Relaxed structures: P6/mmm LaCu2(10-10) on Pnma MoO3(100)

5 cells of LaCu2(10-10) on 6 of MoO3(100), with [0001] along [001]; the film is strained by +3.3% and +1.4% in the plane and −2.8% along its normal. The learned potential PET-MAD placed the film on the substrate, for up to three pairs of terminations. DFT then relaxed up to 6 Å on each side of the interface, with the rest of the substrate held and the rest of the film rigid, and the same atoms of each slab alone.

The interface (40 Cu, 20 La, 36 Mo and 108 O atoms), relaxed in r2SCAN+rVV10:
204
Lattice="0 3.9015 0 -22.1212 0 0 0 0 48" pbc="T T F"
O -21.202 0.112 7.183
O -17.515 0.112 7.183
O -13.828 0.112 7.183
O -10.141 0.112 7.183
O -6.455 0.112 7.183
O -2.768 0.112 7.183
Mo -21.202 0.282 8.839
Mo -17.515 0.282 8.839
Mo -13.828 0.282 8.839
Mo -10.141 0.282 8.839
Mo -6.454 0.282 8.839
Mo -2.768 0.282 8.839
O -21.203 2.015 9.056
O -17.516 2.015 9.056
O -13.829 2.015 9.056
O -10.143 2.015 9.056
O -6.456 2.015 9.056
O -2.769 2.015 9.056
O -19.36 3.886 9.38
O -15.673 3.886 9.38
O -11.986 3.886 9.38
O -8.299 3.886 9.38
O -4.612 3.886 9.38
O -0.925 3.886 9.38
O -21.204 0.001 11.217
O -17.517 0.001 11.217
O -13.83 0.001 11.217
O -10.143 0.001 11.217
O -6.456 0.001 11.217
O -2.769 0.001 11.217
O -19.361 1.88 11.517
O -15.674 1.88 11.517
O -11.987 1.88 11.517
O -8.3 1.88 11.517
O -4.614 1.88 11.517
O -0.927 1.88 11.517
Mo -19.357 3.609 11.745
Mo -15.67 3.609 11.745
Mo -11.983 3.609 11.745
Mo -8.297 3.609 11.745
Mo -4.61 3.609 11.745
Mo -0.923 3.609 11.745
O -19.356 3.767 13.41
O -15.669 3.767 13.41
O -11.982 3.767 13.41
O -8.296 3.767 13.41
O -4.609 3.767 13.41
O -0.922 3.767 13.41
O -21.2 1.817 14.004
O -17.513 1.817 14.004
O -13.826 1.817 14.004
O -10.139 1.817 14.004
O -6.452 1.817 14.004
O -2.765 1.817 14.004
Mo -21.2 1.651 15.67
Mo -17.513 1.651 15.67
Mo -13.826 1.651 15.67
Mo -10.139 1.651 15.67
Mo -6.452 1.651 15.67
Mo -2.765 1.651 15.67
O -21.2 3.819 15.893
O -17.513 3.819 15.893
O -13.826 3.819 15.893
O -10.139 3.819 15.893
O -6.452 3.819 15.893
O -2.765 3.819 15.893
O -19.356 1.95 16.201
O -15.669 1.95 16.201
O -11.982 1.95 16.201
O -8.296 1.95 16.201
O -4.609 1.95 16.201
O -0.922 1.95 16.201
O -21.2 1.951 18.021
O -17.513 1.951 18.021
O -13.826 1.951 18.021
O -10.139 1.951 18.021
O -6.452 1.951 18.021
O -2.765 1.951 18.021
O -19.356 0.082 18.329
O -15.669 0.082 18.329
O -11.982 0.082 18.329
O -8.296 0.082 18.329
O -4.609 0.082 18.329
O -0.922 0.082 18.329
Mo -19.356 2.25 18.552
Mo -15.669 2.25 18.552
Mo -11.982 2.25 18.552
Mo -8.296 2.25 18.552
Mo -4.609 2.25 18.552
Mo -0.922 2.25 18.552
O -19.356 2.085 20.218
O -15.669 2.085 20.218
O -11.982 2.085 20.218
O -8.296 2.085 20.218
O -4.609 2.085 20.218
O -0.922 2.085 20.218
O -21.2 0.134 20.813
O -17.513 0.134 20.813
O -13.826 0.134 20.813
O -10.139 0.134 20.813
O -6.452 0.134 20.813
O -2.765 0.134 20.813
Mo -21.197 0.134 22.469
Mo -17.461 0.145 22.471
Mo -10.189 0.147 22.464
Mo -6.45 0.13 22.464
Mo -2.755 0.139 22.467
Mo -13.831 3.84 22.48
O -17.421 2.085 22.737
O -13.836 2.066 22.69
O -10.245 2.089 22.713
O -6.437 2.086 22.717
O -2.742 2.087 22.738
O -21.209 2.089 22.751
O -19.313 0.143 23.146
O -8.345 0.144 23.055
O -12.075 0.133 23.241
O -4.569 0.139 23.2
O -15.582 0.13 23.281
O -0.94 0.138 23.259
O -6.539 0.144 24.965
O -10.254 0.151 24.988
Mo -8.364 0.144 25.131
O -17.339 0.158 25.116
O -21.145 0.149 25.191
Mo -19.263 0.153 25.194
O -8.41 2.096 25.195
Mo -4.716 0.144 25.252
Mo -0.936 0.148 25.311
Mo -15.367 0.166 25.315
Mo -12.155 0.161 25.267
O -19.276 2.104 25.338
O -4.664 2.095 25.327
O -15.35 2.11 25.431
O -12.199 2.106 25.396
O -2.823 0.143 25.456
O -0.959 2.099 25.462
O -13.759 0.148 26.415
O -8.398 0.144 27.097
La -17.364 2.111 27.07
O -19.248 0.157 27.233
La -21.228 2.099 27.168
La -9.615 2.093 27.293
La -3.314 2.092 27.314
O -4.71 0.142 27.35
O -0.575 0.15 27.381
O -16.058 0.162 27.365
O -11.478 0.159 27.388
La -13.219 2.102 27.692
Cu -6.05 0.139 28.838
Cu -1.517 0.141 29.111
Cu -19.418 0.144 29.159
Cu -15.287 0.149 29.151
Cu -10.92 0.141 29.395
Cu -8.379 0.139 30.046
Cu -3.787 0.138 30.128
Cu -21.533 0.138 30.277
Cu -17.367 0.138 30.343
Cu -13.148 0.144 30.312
La -6.175 2.086 31.26
La -19.509 2.092 31.442
La -1.8 2.089 31.418
La -15.146 2.093 31.491
La -10.606 2.091 31.535
Cu -8.377 0.138 32.595
Cu -4.024 0.138 32.595
Cu -21.723 0.139 32.689
Cu -17.28 0.14 32.737
Cu -12.838 0.14 32.717
Cu -19.485 0.139 33.849
Cu -15.06 0.139 33.849
Cu -10.636 0.139 33.849
Cu -6.212 0.139 33.849
Cu -1.788 0.139 33.849
La -21.695 2.089 35.072
La -17.271 2.089 35.072
La -12.847 2.089 35.072
La -8.423 2.089 35.072
La -3.998 2.089 35.072
Cu -19.485 0.138 36.294
Cu -15.061 0.138 36.294
Cu -10.637 0.138 36.294
Cu -6.213 0.138 36.294
Cu -1.788 0.138 36.294
Cu -21.697 0.137 37.451
Cu -17.273 0.137 37.451
Cu -12.849 0.137 37.451
Cu -8.425 0.137 37.451
Cu -4 0.137 37.451
La -19.478 2.09 38.659
La -15.054 2.09 38.659
La -10.63 2.09 38.659
La -6.205 2.09 38.659
La -1.781 2.09 38.659
Cu -21.695 0.138 39.885
Cu -17.271 0.138 39.885
Cu -12.847 0.138 39.885
Cu -8.423 0.138 39.885
Cu -3.998 0.138 39.885
Cu -19.483 0.142 40.848
Cu -15.058 0.142 40.848
Cu -10.634 0.142 40.848
Cu -6.21 0.142 40.848
Cu -1.786 0.142 40.848

The strained slab of P6/mmm LaCu2(10-10) alone (40 Cu and 20 La atoms), relaxed in r2SCAN+rVV10:
60
Lattice="0 3.9015 0 -22.1212 0 0 0 0 25.92" pbc="T T F"
La -21.732 2.045 6.526
La -17.308 2.045 6.526
La -12.883 2.045 6.526
La -8.459 2.045 6.526
La -4.035 2.045 6.526
Cu -19.519 0.094 7.46
Cu -15.095 0.094 7.46
Cu -10.671 0.094 7.46
Cu -6.247 0.094 7.46
Cu -1.822 0.094 7.46
Cu -21.731 0.094 8.7
Cu -17.307 0.094 8.7
Cu -12.883 0.094 8.7
Cu -8.458 0.094 8.7
Cu -4.034 0.094 8.7
La -19.519 2.045 9.942
La -15.095 2.045 9.942
La -10.67 2.045 9.942
La -6.246 2.045 9.942
La -1.822 2.045 9.942
Cu -21.73 0.095 11.149
Cu -17.306 0.095 11.149
Cu -12.882 0.095 11.149
Cu -8.457 0.095 11.149
Cu -4.033 0.095 11.149
Cu -19.518 0.095 12.315
Cu -15.094 0.095 12.315
Cu -10.669 0.095 12.315
Cu -6.245 0.095 12.315
Cu -1.821 0.095 12.315
La -21.729 2.045 13.537
La -17.304 2.045 13.537
La -12.88 2.045 13.537
La -8.456 2.045 13.537
La -4.032 2.045 13.537
Cu -19.518 0.094 14.759
Cu -15.094 0.094 14.759
Cu -10.67 0.094 14.759
Cu -6.246 0.094 14.759
Cu -1.822 0.094 14.759
Cu -21.73 0.094 15.916
Cu -17.306 0.094 15.916
Cu -12.882 0.094 15.916
Cu -8.458 0.094 15.916
Cu -4.034 0.094 15.916
La -19.511 2.046 17.124
La -15.087 2.046 17.124
La -10.663 2.046 17.124
La -6.239 2.046 17.124
La -1.815 2.046 17.124
Cu -21.728 0.094 18.351
Cu -17.304 0.094 18.351
Cu -12.88 0.094 18.351
Cu -8.456 0.094 18.351
Cu -4.031 0.094 18.351
Cu -19.516 0.098 19.314
Cu -15.092 0.098 19.314
Cu -10.667 0.098 19.314
Cu -6.243 0.098 19.314
Cu -1.819 0.098 19.314
